Relaxed structures from a DFT study of S at the coincidence interface of Mo(110) with β-Si3N4(0001)

They can include metastable forms and reference structures, such as a clean host or a free molecule. Learned potentials proposed many of the starting structures, and made any amorphous part.

A periodic cell (Mo90N64SSi48), relaxed in r2SCAN with the first 43 atoms held:
203
Lattice="0 7.7175 0 -13.6428 0 0 -1.589 -1.1952 25.0863" pbc="T T T"
Mo -8.42 0.877 0.298
Mo -11.044 1.123 0.42
Mo -5.679 1.087 0.377
Mo -12.134 3.573 0.398
Mo -6.43 3.648 0.365
Mo -1.152 3.65 0.389
Mo -9.145 3.692 0.401
Mo -12.894 6.326 0.419
Mo -1.97 6.362 0.403
Mo -0.095 1.065 0.539
Mo -3.803 3.901 0.468
Mo -4.747 6.328 0.488
Mo -2.956 1.171 0.599
Mo -10.226 6.048 0.669
Mo -7.429 6.262 0.733
N -11.529 1.501 22.033
N -2.222 1.028 22.066
N -6.637 1.457 22.091
Si -14.833 2.458 22.116
N -9.056 4.964 22.099
N -4.761 5.199 22.065
N -13.46 5.405 22.12
Si -10.848 -0.092 22.189
Si -8.401 1.648 22.213
Si -4.013 3.615 22.18
N -2.261 3.849 22.215
Si -1.586 5.47 22.223
Si -7.99 6.339 22.232
N -9.079 0.025 22.329
N -4.514 -0.034 23.431
Si -12.052 2.371 23.426
N -13.751 2.521 23.428
Si -2.784 0.249 23.51
Si -5.623 1.343 23.496
Si -12.49 5.491 23.542
Si -5.175 6.053 23.508
N -11.491 -0.788 23.635
N -8.998 2.539 23.582
N -4.45 2.666 23.573
N -11.335 4.028 23.596
Si -9.538 4.213 23.588
N -6.906 6.341 23.62
N -2.11 6.243 23.74
Mo -10.161 2.358 2.574
Mo -7.414 2.402 2.598
Mo -0.176 4.976 2.601
Mo -11.99 7.515 2.639
Mo -6.504 -0.103 2.714
Mo -12.909 2.393 2.698
Mo -4.706 2.441 2.671
Mo -1.977 2.446 2.656
Mo -11.088 4.91 2.68
Mo -8.316 4.925 2.74
Mo -5.598 4.968 2.721
Mo -2.886 5.012 2.675
Mo -9.254 7.549 2.68
Mo -1.077 7.539 2.67
Mo -3.813 7.558 2.678
Mo -13.816 1.118 4.889
Mo -11.081 1.104 4.894
Mo -8.363 1.117 4.873
Mo -5.613 1.126 4.886
Mo -2.888 1.125 4.907
Mo -12.004 3.668 4.885
Mo -9.262 3.667 4.881
Mo -6.519 3.681 4.906
Mo -3.784 3.698 4.907
Mo -1.074 3.703 4.903
Mo -12.902 6.256 4.886
Mo -10.182 6.252 4.889
Mo -7.441 6.261 4.913
Mo -4.711 6.261 4.907
Mo -1.979 6.27 4.908
Mo -12.003 -0.172 7.108
Mo -9.263 -0.17 7.1
Mo -6.526 -0.161 7.111
Mo -1.083 -0.155 7.138
Mo -3.793 -0.149 7.135
Mo -12.912 2.41 7.124
Mo -10.183 2.4 7.088
Mo -7.437 2.414 7.103
Mo -4.701 2.425 7.126
Mo -1.991 2.423 7.143
Mo -13.814 4.977 7.144
Mo -11.09 4.965 7.115
Mo -8.362 4.977 7.107
Mo -5.598 4.989 7.128
Mo -2.881 4.993 7.145
Mo -11.102 1.126 9.316
Mo -8.387 1.084 9.259
Mo -5.65 1.1 9.326
Mo -9.261 3.675 9.332
Mo -6.533 3.715 9.301
Mo -10.191 6.217 9.334
Mo -7.425 6.243 9.328
Mo -12.892 6.257 9.337
Mo -4.702 6.31 9.347
Mo -2.925 1.143 9.39
Mo -13.842 1.167 9.359
Mo -11.968 3.661 9.369
Mo -3.802 3.734 9.415
Mo -1.09 3.718 9.397
Mo -1.998 6.289 9.416
Mo -9.231 -0.182 11.371
Mo -7.568 2.248 11.448
Mo -4.854 2.518 11.442
Mo -12.035 -0.151 11.472
Mo -8.325 4.862 11.497
Mo -13.599 4.973 11.475
Mo -1.063 -0.165 11.556
Mo -6.483 -0.114 11.613
Mo -12.908 2.352 11.583
Mo -10.252 2.356 11.595
Mo -10.936 5.003 11.647
Mo -5.494 5.312 11.61
Mo -3.793 0.02 11.731
Mo -2.055 2.316 11.721
Mo -2.869 5.017 11.711
S -6.611 3.722 12.934
N -2.371 0.687 13.126
N -11.552 1.393 13.348
N -2.279 3.641 13.382
N -6.825 1.074 13.507
N -9.239 4.99 13.506
N -4.445 5.219 13.533
Si -1.278 6.117 13.488
Si -10.938 -0.346 13.574
N -9.218 -0.081 13.642
Si -8.535 1.52 13.603
Si -14.238 3.34 13.594
Si -4.001 3.504 13.552
Si -8.065 6.312 13.572
N -13.616 4.995 13.789
N -4.569 -0.009 14.756
Si -2.82 0.251 14.812
Si -5.683 1.341 14.848
Si -5.197 6.07 14.849
Si -12.029 2.194 14.864
N -11.357 3.817 14.867
Si -9.615 4.045 14.898
N -13.763 2.445 14.988
N -8.901 2.446 15.009
N -4.56 2.716 14.99
Si -12.421 5.187 15.035
N -6.997 6.198 14.954
N -1.979 6.452 15.008
N -11.456 6.636 15.045
N -2.309 1.08 16.292
N -11.571 1.376 16.348
Si -1.212 2.449 16.336
N -2.261 3.874 16.29
N -4.762 5.253 16.346
Si -10.839 -0.221 16.432
N -9.076 -0.039 16.39
N -6.612 1.413 16.353
Si -8.369 1.583 16.42
Si -4.027 3.646 16.37
N -9.104 4.871 16.368
Si -1.534 5.481 16.386
Si -8.016 6.256 16.392
N -13.421 5.271 16.46
N -4.555 0.001 17.745
Si -2.797 0.205 17.748
Si -5.602 1.419 17.781
Si -12.1 2.252 17.766
N -13.871 2.399 17.785
N -8.855 2.453 17.846
N -4.539 2.827 17.818
N -11.378 3.862 17.804
Si -9.613 4.047 17.815
Si -5.269 6.103 17.782
N -7.035 6.261 17.835
N -2.038 6.329 17.823
Si -12.423 5.282 17.872
N -11.354 6.687 17.88
N -2.28 1.027 19.205
N -11.596 1.429 19.217
N -6.592 1.453 19.231
Si -1.221 2.439 19.221
N -2.265 3.861 19.243
N -9.091 4.898 19.249
N -4.787 5.256 19.229
Si -10.833 -0.161 19.297
N -9.074 0.013 19.319
Si -8.355 1.623 19.293
Si -4.025 3.664 19.259
N -13.427 5.338 19.293
Si -1.557 5.475 19.281
Si -8.028 6.307 19.288
Si -2.797 0.188 20.649
Si -12.099 2.318 20.625
N -13.863 2.446 20.644
N -4.558 0 20.679
Si -5.603 1.423 20.667
N -8.859 2.478 20.727
N -4.519 2.808 20.696
N -11.378 3.928 20.716
Si -9.6 4.084 20.703
Si -12.424 5.348 20.714
Si -5.277 6.102 20.669
N -7.035 6.306 20.729
N -2.071 6.303 20.732
N -11.354 -0.969 20.752

A periodic cell (Mo89N64SSi48), relaxed in r2SCAN with the first 43 atoms held:
202
Lattice="0 7.7175 0 -13.6428 0 0 -1.589 -1.1952 25.0863" pbc="T T T"
Mo -8.42 0.877 0.298
Mo -11.044 1.123 0.42
Mo -5.679 1.087 0.377
Mo -12.134 3.573 0.398
Mo -6.43 3.648 0.365
Mo -1.152 3.65 0.389
Mo -9.145 3.692 0.401
Mo -12.894 6.326 0.419
Mo -1.97 6.362 0.403
Mo -0.095 1.065 0.539
Mo -3.803 3.901 0.468
Mo -4.747 6.328 0.488
Mo -2.956 1.171 0.599
Mo -10.226 6.048 0.669
Mo -7.429 6.262 0.733
N -11.529 1.501 22.033
N -2.222 1.028 22.066
N -6.637 1.457 22.091
Si -14.833 2.458 22.116
N -9.056 4.964 22.099
N -4.761 5.199 22.065
N -13.46 5.405 22.12
Si -10.848 -0.092 22.189
Si -8.401 1.648 22.213
Si -4.013 3.615 22.18
N -2.261 3.849 22.215
Si -1.586 5.47 22.223
Si -7.99 6.339 22.232
N -9.079 0.025 22.329
N -4.514 -0.034 23.431
Si -12.052 2.371 23.426
N -13.751 2.521 23.428
Si -2.784 0.249 23.51
Si -5.623 1.343 23.496
Si -12.49 5.491 23.542
Si -5.175 6.053 23.508
N -11.491 -0.788 23.635
N -8.998 2.539 23.582
N -4.45 2.666 23.573
N -11.335 4.028 23.596
Si -9.538 4.213 23.588
N -6.906 6.341 23.62
N -2.11 6.243 23.74
Mo -10.154 2.352 2.581
Mo -7.409 2.396 2.604
Mo -0.164 4.969 2.61
Mo -6.5 -0.11 2.723
Mo -12.898 2.388 2.703
Mo -4.699 2.433 2.677
Mo -1.968 2.438 2.664
Mo -11.076 4.909 2.689
Mo -8.311 4.92 2.75
Mo -5.59 4.963 2.728
Mo -2.877 5.005 2.679
Mo -11.98 7.512 2.65
Mo -9.247 7.543 2.689
Mo -3.804 7.548 2.683
Mo -1.067 7.532 2.677
Mo -13.791 1.106 4.899
Mo -11.064 1.092 4.909
Mo -8.354 1.108 4.893
Mo -5.599 1.115 4.891
Mo -2.866 1.109 4.919
Mo -11.98 3.655 4.909
Mo -9.249 3.66 4.897
Mo -6.508 3.67 4.913
Mo -3.77 3.685 4.914
Mo -1.056 3.689 4.911
Mo -12.88 6.246 4.903
Mo -10.166 6.242 4.907
Mo -7.427 6.253 4.923
Mo -4.698 6.25 4.915
Mo -1.958 6.253 4.917
Mo -9.237 -0.184 7.126
Mo -6.508 -0.181 7.139
Mo -3.767 -0.183 7.144
Mo -12.882 2.395 7.135
Mo -10.167 2.372 7.135
Mo -7.413 2.396 7.121
Mo -4.677 2.394 7.125
Mo -1.955 2.389 7.145
Mo -11.075 4.957 7.147
Mo -8.351 4.956 7.125
Mo -5.583 4.969 7.14
Mo -11.972 -0.188 7.153
Mo -1.047 -0.186 7.157
Mo -13.786 4.961 7.156
Mo -2.868 4.979 7.152
Mo -5.614 1.041 9.317
Mo -8.32 1.123 9.33
Mo -9.226 3.671 9.336
Mo -6.515 3.69 9.295
Mo -11.049 1.11 9.381
Mo -2.889 1.075 9.382
Mo -13.792 1.165 9.378
Mo -11.943 3.651 9.4
Mo -3.773 3.683 9.375
Mo -1.072 3.686 9.377
Mo -10.111 6.229 9.363
Mo -7.395 6.228 9.352
Mo -4.716 6.237 9.427
Mo -1.984 6.249 9.428
Mo -12.853 6.267 9.415
Mo -9.145 -0.186 11.407
Mo -4.745 2.411 11.362
Mo -7.382 2.418 11.496
Mo -13.649 4.794 11.519
Mo -1.117 -0.195 11.567
Mo -6.488 -0.089 11.629
Mo -12.897 2.336 11.601
Mo -10.195 2.345 11.58
Mo -8.293 4.836 11.57
Mo -10.878 4.981 11.598
Mo -5.66 5.026 11.636
Mo -2.023 2.28 11.736
Mo -2.885 4.982 11.666
S -12.495 6.94 11.705
Mo -3.826 -0.056 11.766
N -2.386 0.698 13.141
Si -10.962 -0.106 13.42
N -11.549 1.55 13.354
N -2.418 3.642 13.388
N -6.81 1.329 13.456
Si -4.162 3.509 13.502
N -9.168 4.991 13.51
N -4.701 5.183 13.502
Si -1.464 6.032 13.465
Si -8.539 1.626 13.579
Si -14.373 3.335 13.632
Si -8.073 6.358 13.581
N -9.215 0 13.652
N -13.733 4.99 13.787
N -4.623 0.018 14.714
Si -2.865 0.265 14.808
Si -5.728 1.399 14.84
Si -12.041 2.296 14.865
N -11.389 3.924 14.855
Si -9.637 4.104 14.904
Si -5.281 6.101 14.857
N -11.525 6.753 14.869
N -13.793 2.476 14.996
N -8.935 2.507 15.013
N -4.649 2.771 14.985
Si -12.475 5.279 14.968
N -7.042 6.282 14.979
N -2.084 6.437 15.003
Si -10.891 -0.17 16.343
N -2.341 1.091 16.285
N -11.595 1.438 16.325
Si -1.242 2.463 16.344
N -2.291 3.888 16.289
N -4.801 5.283 16.338
N -9.126 0.008 16.373
N -6.653 1.429 16.35
Si -8.41 1.623 16.412
Si -4.065 3.677 16.356
N -9.14 4.924 16.377
N -13.447 5.342 16.422
Si -1.572 5.5 16.38
Si -8.063 6.315 16.407
N -4.582 0.022 17.735
Si -2.824 0.219 17.748
Si -5.632 1.44 17.772
Si -12.122 2.283 17.762
N -13.895 2.418 17.784
N -8.879 2.487 17.848
N -4.564 2.848 17.805
N -11.407 3.895 17.795
Si -9.641 4.08 17.817
Si -12.447 5.319 17.837
Si -5.299 6.126 17.782
N -7.064 6.294 17.838
N -2.067 6.342 17.822
N -11.385 6.728 17.812
N -2.297 1.037 19.204
N -11.611 1.446 19.203
N -6.609 1.469 19.229
Si -1.237 2.451 19.224
N -2.28 3.873 19.241
N -4.807 5.268 19.221
Si -10.851 -0.146 19.26
N -9.092 0.031 19.305
Si -8.373 1.641 19.288
Si -4.042 3.676 19.252
N -9.114 4.919 19.254
N -13.439 5.358 19.274
Si -1.57 5.488 19.276
Si -8.047 6.325 19.294
Si -2.805 0.193 20.65
Si -12.104 2.321 20.623
N -13.87 2.451 20.641
N -11.362 -0.957 20.728
N -4.566 0.005 20.676
Si -5.612 1.431 20.662
N -8.867 2.486 20.729
N -4.526 2.816 20.69
N -11.388 3.934 20.713
Si -9.611 4.091 20.705
Si -12.432 5.358 20.7
Si -5.284 6.107 20.67
N -7.043 6.315 20.728
N -2.078 6.308 20.733

A periodic cell (Mo89N64SSi48), relaxed in r2SCAN with the first 43 atoms held:
202
Lattice="0 7.7175 0 -13.6428 0 0 -1.589 -1.1952 25.0863" pbc="T T T"
Mo -8.42 0.877 0.298
Mo -11.044 1.123 0.42
Mo -5.679 1.087 0.377
Mo -12.134 3.573 0.398
Mo -6.43 3.648 0.365
Mo -1.152 3.65 0.389
Mo -9.145 3.692 0.401
Mo -12.894 6.326 0.419
Mo -1.97 6.362 0.403
Mo -0.095 1.065 0.539
Mo -3.803 3.901 0.468
Mo -4.747 6.328 0.488
Mo -2.956 1.171 0.599
Mo -10.226 6.048 0.669
Mo -7.429 6.262 0.733
N -11.529 1.501 22.033
N -2.222 1.028 22.066
N -6.637 1.457 22.091
Si -14.833 2.458 22.116
N -9.056 4.964 22.099
N -4.761 5.199 22.065
N -13.46 5.405 22.12
Si -10.848 -0.092 22.189
Si -8.401 1.648 22.213
Si -4.013 3.615 22.18
N -2.261 3.849 22.215
Si -1.586 5.47 22.223
Si -7.99 6.339 22.232
N -9.079 0.025 22.329
N -4.514 -0.034 23.431
Si -12.052 2.371 23.426
N -13.751 2.521 23.428
Si -2.784 0.249 23.51
Si -5.623 1.343 23.496
Si -12.49 5.491 23.542
Si -5.175 6.053 23.508
N -11.491 -0.788 23.635
N -8.998 2.539 23.582
N -4.45 2.666 23.573
N -11.335 4.028 23.596
Si -9.538 4.213 23.588
N -6.906 6.341 23.62
N -2.11 6.243 23.74
Mo -10.14 2.357 2.572
Mo -7.399 2.401 2.598
Mo -13.8 4.978 2.599
Mo -11.969 7.519 2.639
Mo -6.488 -0.107 2.717
Mo -12.891 2.395 2.698
Mo -4.691 2.441 2.674
Mo -1.96 2.447 2.651
Mo -11.066 4.909 2.685
Mo -8.298 4.925 2.743
Mo -5.584 4.968 2.721
Mo -2.869 5.014 2.674
Mo -9.238 7.548 2.679
Mo -1.058 7.539 2.67
Mo -3.799 7.555 2.678
Mo -13.781 1.12 4.88
Mo -11.045 1.105 4.892
Mo -8.33 1.113 4.877
Mo -5.586 1.123 4.883
Mo -2.856 1.121 4.902
Mo -11.962 3.67 4.882
Mo -9.227 3.665 4.885
Mo -6.491 3.679 4.908
Mo -3.756 3.691 4.901
Mo -1.045 3.706 4.905
Mo -12.868 6.254 4.882
Mo -10.147 6.253 4.895
Mo -7.41 6.259 4.913
Mo -4.678 6.255 4.916
Mo -1.948 6.264 4.901
Mo -11.95 -0.166 7.101
Mo -9.208 -0.17 7.108
Mo -6.485 -0.173 7.13
Mo -3.754 -0.172 7.116
Mo -1.033 -0.166 7.124
Mo -12.854 2.425 7.1
Mo -10.123 2.405 7.104
Mo -7.385 2.409 7.112
Mo -4.654 2.412 7.11
Mo -1.934 2.42 7.12
Mo -13.769 4.976 7.131
Mo -11.043 4.972 7.116
Mo -8.313 4.974 7.109
Mo -5.558 4.978 7.139
Mo -2.84 4.999 7.162
Mo -5.585 1.045 9.313
Mo -8.277 1.121 9.329
Mo -2.905 1.102 9.301
Mo -13.77 1.208 9.316
Mo -11.004 1.156 9.29
Mo -9.197 3.692 9.332
Mo -6.489 3.692 9.29
Mo -12.816 6.249 9.297
Mo -10.1 6.234 9.338
Mo -11.922 3.692 9.374
Mo -3.74 3.682 9.359
Mo -1.046 3.706 9.407
Mo -7.37 6.237 9.356
Mo -4.673 6.235 9.414
Mo -1.939 6.279 9.45
S -14.255 -0.141 11.189
Mo -4.666 2.369 11.348
Mo -11.881 -0.126 11.36
Mo -9.135 -0.147 11.41
Mo -7.34 2.401 11.499
Mo -8.271 4.839 11.549
Mo -13.562 5.049 11.529
Mo -10.16 2.374 11.577
Mo -12.833 2.491 11.608
Mo -2.895 4.887 11.631
Mo -10.915 5.027 11.612
Mo -5.615 4.989 11.639
Mo -6.428 -0.109 11.652
Mo -3.725 -0.119 11.695
Mo -1.997 1.852 11.787
N -2.392 3.447 13.231
N -2.25 0.319 13.33
N -11.567 1.497 13.346
N -6.817 1.328 13.467
Si -4.138 3.437 13.508
Si -14.333 3.455 13.529
N -9.21 5.005 13.492
N -4.711 5.105 13.53
Si -1.69 6.254 13.452
Si -10.933 -0.208 13.551
Si -8.546 1.634 13.585
Si -8.075 6.345 13.577
N -9.196 -0.003 13.658
N -13.813 5.229 13.739
N -4.683 -0.029 14.785
Si -12.093 2.305 14.844
N -11.443 3.941 14.819
Si -2.938 0.166 14.938
Si -5.747 1.367 14.858
Si -9.682 4.116 14.893
Si -5.307 6.044 14.875
N -8.96 2.519 15.014
N -13.828 2.569 14.953
N -4.63 2.71 14.995
Si -12.542 5.316 14.97
N -7.068 6.245 14.982
N -11.518 6.735 14.987
N -2.247 6.308 15.092
N -2.338 1.046 16.324
N -11.63 1.452 16.317
Si -1.261 2.444 16.319
N -2.329 3.833 16.309
Si -10.908 -0.153 16.402
N -9.145 0.018 16.392
N -6.676 1.428 16.362
Si -8.429 1.634 16.418
Si -4.09 3.635 16.37
N -9.175 4.928 16.374
N -4.849 5.227 16.358
N -13.493 5.334 16.436
Si -1.625 5.44 16.414
Si -8.09 6.312 16.409
N -4.596 -0.006 17.751
Si -2.833 0.187 17.783
Si -5.648 1.414 17.782
Si -12.145 2.292 17.759
N -13.913 2.409 17.772
N -4.579 2.814 17.823
N -11.428 3.902 17.795
Si -9.664 4.085 17.818
Si -12.475 5.322 17.842
Si -5.322 6.098 17.788
N -7.086 6.289 17.839
N -11.413 6.735 17.848
N -8.897 2.493 17.855
N -2.097 6.304 17.857
N -2.3 1.021 19.22
N -11.62 1.455 19.202
N -6.623 1.456 19.238
Si -1.246 2.438 19.22
N -4.827 5.247 19.228
Si -10.867 -0.139 19.279
N -9.107 0.033 19.315
Si -8.385 1.642 19.291
Si -4.054 3.659 19.257
N -2.293 3.855 19.254
N -9.129 4.922 19.256
N -13.453 5.35 19.287
Si -1.584 5.468 19.298
Si -8.062 6.327 19.296
Si -12.109 2.324 20.624
N -13.874 2.448 20.639
N -11.371 -0.956 20.74
N -4.572 -0.003 20.68
Si -2.811 0.185 20.661
Si -5.617 1.423 20.664
N -8.871 2.488 20.733
N -4.532 2.806 20.7
N -11.392 3.935 20.718
Si -9.616 4.091 20.707
Si -12.436 5.356 20.702
Si -5.292 6.1 20.67
N -7.05 6.313 20.728
N -2.088 6.3 20.747

A periodic cell (Mo89N64SSi48), relaxed in r2SCAN with the first 43 atoms held:
202
Lattice="0 7.7175 0 -13.6428 0 0 -1.589 -1.1952 25.0863" pbc="T T T"
Mo -8.42 0.877 0.298
Mo -11.044 1.123 0.42
Mo -5.679 1.087 0.377
Mo -12.134 3.573 0.398
Mo -6.43 3.648 0.365
Mo -1.152 3.65 0.389
Mo -9.145 3.692 0.401
Mo -12.894 6.326 0.419
Mo -1.97 6.362 0.403
Mo -0.095 1.065 0.539
Mo -3.803 3.901 0.468
Mo -4.747 6.328 0.488
Mo -2.956 1.171 0.599
Mo -10.226 6.048 0.669
Mo -7.429 6.262 0.733
N -11.529 1.501 22.033
N -2.222 1.028 22.066
N -6.637 1.457 22.091
Si -14.833 2.458 22.116
N -9.056 4.964 22.099
N -4.761 5.199 22.065
N -13.46 5.405 22.12
Si -10.848 -0.092 22.189
Si -8.401 1.648 22.213
Si -4.013 3.615 22.18
N -2.261 3.849 22.215
Si -1.586 5.47 22.223
Si -7.99 6.339 22.232
N -9.079 0.025 22.329
N -4.514 -0.034 23.431
Si -12.052 2.371 23.426
N -13.751 2.521 23.428
Si -2.784 0.249 23.51
Si -5.623 1.343 23.496
Si -12.49 5.491 23.542
Si -5.175 6.053 23.508
N -11.491 -0.788 23.635
N -8.998 2.539 23.582
N -4.45 2.666 23.573
N -11.335 4.028 23.596
Si -9.538 4.213 23.588
N -6.906 6.341 23.62
N -2.11 6.243 23.74
Mo -10.142 2.358 2.571
Mo -7.403 2.403 2.595
Mo -1.959 2.446 2.646
Mo -13.797 4.975 2.593
Mo -11.967 7.517 2.635
Mo -6.495 -0.103 2.71
Mo -12.886 2.394 2.687
Mo -4.698 2.443 2.663
Mo -11.063 4.909 2.681
Mo -8.304 4.925 2.74
Mo -5.589 4.973 2.716
Mo -2.873 5.013 2.663
Mo -1.057 7.537 2.659
Mo -9.238 7.551 2.675
Mo -3.803 7.559 2.671
Mo -13.771 1.116 4.866
Mo -11.04 1.108 4.889
Mo -8.336 1.118 4.878
Mo -5.593 1.128 4.877
Mo -2.858 1.122 4.871
Mo -11.96 3.668 4.878
Mo -9.226 3.67 4.888
Mo -6.5 3.685 4.903
Mo -3.761 3.7 4.881
Mo -1.037 3.703 4.873
Mo -12.859 6.255 4.87
Mo -10.145 6.255 4.895
Mo -7.42 6.267 4.91
Mo -4.693 6.262 4.893
Mo -1.945 6.268 4.878
Mo -11.943 -0.162 7.106
Mo -9.207 -0.156 7.123
Mo -6.498 -0.16 7.128
Mo -3.758 -0.175 7.085
Mo -1.027 -0.16 7.078
Mo -12.846 2.424 7.092
Mo -10.124 2.413 7.109
Mo -7.393 2.42 7.115
Mo -4.669 2.4 7.079
Mo -1.933 2.419 7.079
Mo -13.747 4.987 7.096
Mo -11.031 4.975 7.111
Mo -8.318 4.985 7.124
Mo -5.577 4.989 7.113
Mo -2.842 4.993 7.087
Mo -3.787 3.719 9.249
Mo -13.738 1.147 9.289
Mo -5.58 1.069 9.305
Mo -2.851 1.092 9.293
Mo -11.026 1.16 9.319
Mo -8.282 1.15 9.34
Mo -6.475 3.697 9.294
Mo -1.011 3.699 9.336
Mo -12.819 6.274 9.294
Mo -1.905 6.284 9.323
Mo -11.926 3.705 9.388
Mo -9.198 3.701 9.352
Mo -7.358 6.246 9.384
Mo -10.111 6.26 9.367
Mo -4.668 6.283 9.363
S -1.968 2.327 11.16
Mo -4.537 2.387 11.336
Mo -2.741 4.838 11.339
Mo -1.061 -0.158 11.444
Mo -9.139 -0.11 11.405
Mo -12.015 -0.045 11.442
Mo -7.307 2.422 11.506
Mo -12.907 2.468 11.542
Mo -3.749 -0.159 11.597
Mo -10.19 2.4 11.594
Mo -8.241 4.844 11.554
Mo -13.526 5.144 11.567
Mo -10.897 5.089 11.637
Mo -6.409 -0.087 11.652
Mo -5.518 5.018 11.676
N -2.308 -0.134 13.223
N -11.608 1.451 13.317
N -2.389 4.148 13.448
N -6.804 1.344 13.464
Si -14.361 3.476 13.498
Si -4.102 3.595 13.511
N -9.245 5.017 13.497
Si -10.937 -0.255 13.567
Si -8.539 1.642 13.578
N -4.968 5.107 13.601
Si -1.771 5.878 13.632
Si -8.106 6.356 13.587
N -9.211 0.013 13.661
N -13.759 5.201 13.766
N -4.682 -0.033 14.79
Si -5.71 1.395 14.844
Si -12.137 2.273 14.811
N -11.463 3.905 14.824
Si -2.924 0.059 14.9
N -13.896 2.528 14.899
Si -9.7 4.108 14.899
Si -5.392 6.068 14.931
N -8.957 2.523 15.011
N -4.574 2.735 14.964
Si -12.536 5.293 15.007
N -7.128 6.294 15.013
N -11.511 6.707 15.016
N -2.26 6.242 15.227
N -2.336 1.001 16.282
N -11.669 1.441 16.3
N -6.661 1.45 16.347
Si -1.286 2.407 16.313
Si -10.923 -0.151 16.416
N -9.165 0.036 16.412
Si -8.421 1.642 16.414
Si -4.098 3.636 16.378
N -2.333 3.8 16.378
N -9.198 4.928 16.381
N -4.885 5.22 16.38
Si -8.128 6.325 16.432
N -13.489 5.301 16.472
Si -1.618 5.391 16.519
N -4.603 -0.014 17.755
Si -2.838 0.172 17.772
Si -5.649 1.411 17.78
Si -12.156 2.284 17.752
N -13.922 2.391 17.761
N -4.582 2.808 17.828
N -11.429 3.889 17.808
Si -9.668 4.079 17.826
Si -5.338 6.094 17.806
N -7.104 6.296 17.849
N -8.891 2.494 17.855
Si -12.468 5.31 17.867
N -2.096 6.296 17.915
N -11.418 6.731 17.862
N -2.308 1.02 19.209
N -11.624 1.452 19.198
N -6.626 1.451 19.237
Si -1.25 2.433 19.217
N -4.835 5.24 19.238
Si -10.87 -0.14 19.287
N -9.113 0.034 19.325
Si -8.386 1.64 19.292
Si -4.055 3.654 19.262
N -2.292 3.852 19.277
N -9.135 4.921 19.261
N -13.451 5.339 19.307
Si -1.582 5.461 19.338
Si -8.07 6.328 19.307
Si -12.111 2.322 20.622
N -13.875 2.442 20.636
N -11.371 -0.958 20.745
N -4.575 -0.004 20.681
Si -2.815 0.19 20.658
Si -5.62 1.421 20.663
N -8.871 2.487 20.733
N -4.534 2.802 20.702
N -11.39 3.931 20.724
Si -9.616 4.089 20.71
Si -12.43 5.352 20.713
Si -5.295 6.099 20.674
N -7.052 6.314 20.732
N -2.091 6.306 20.765
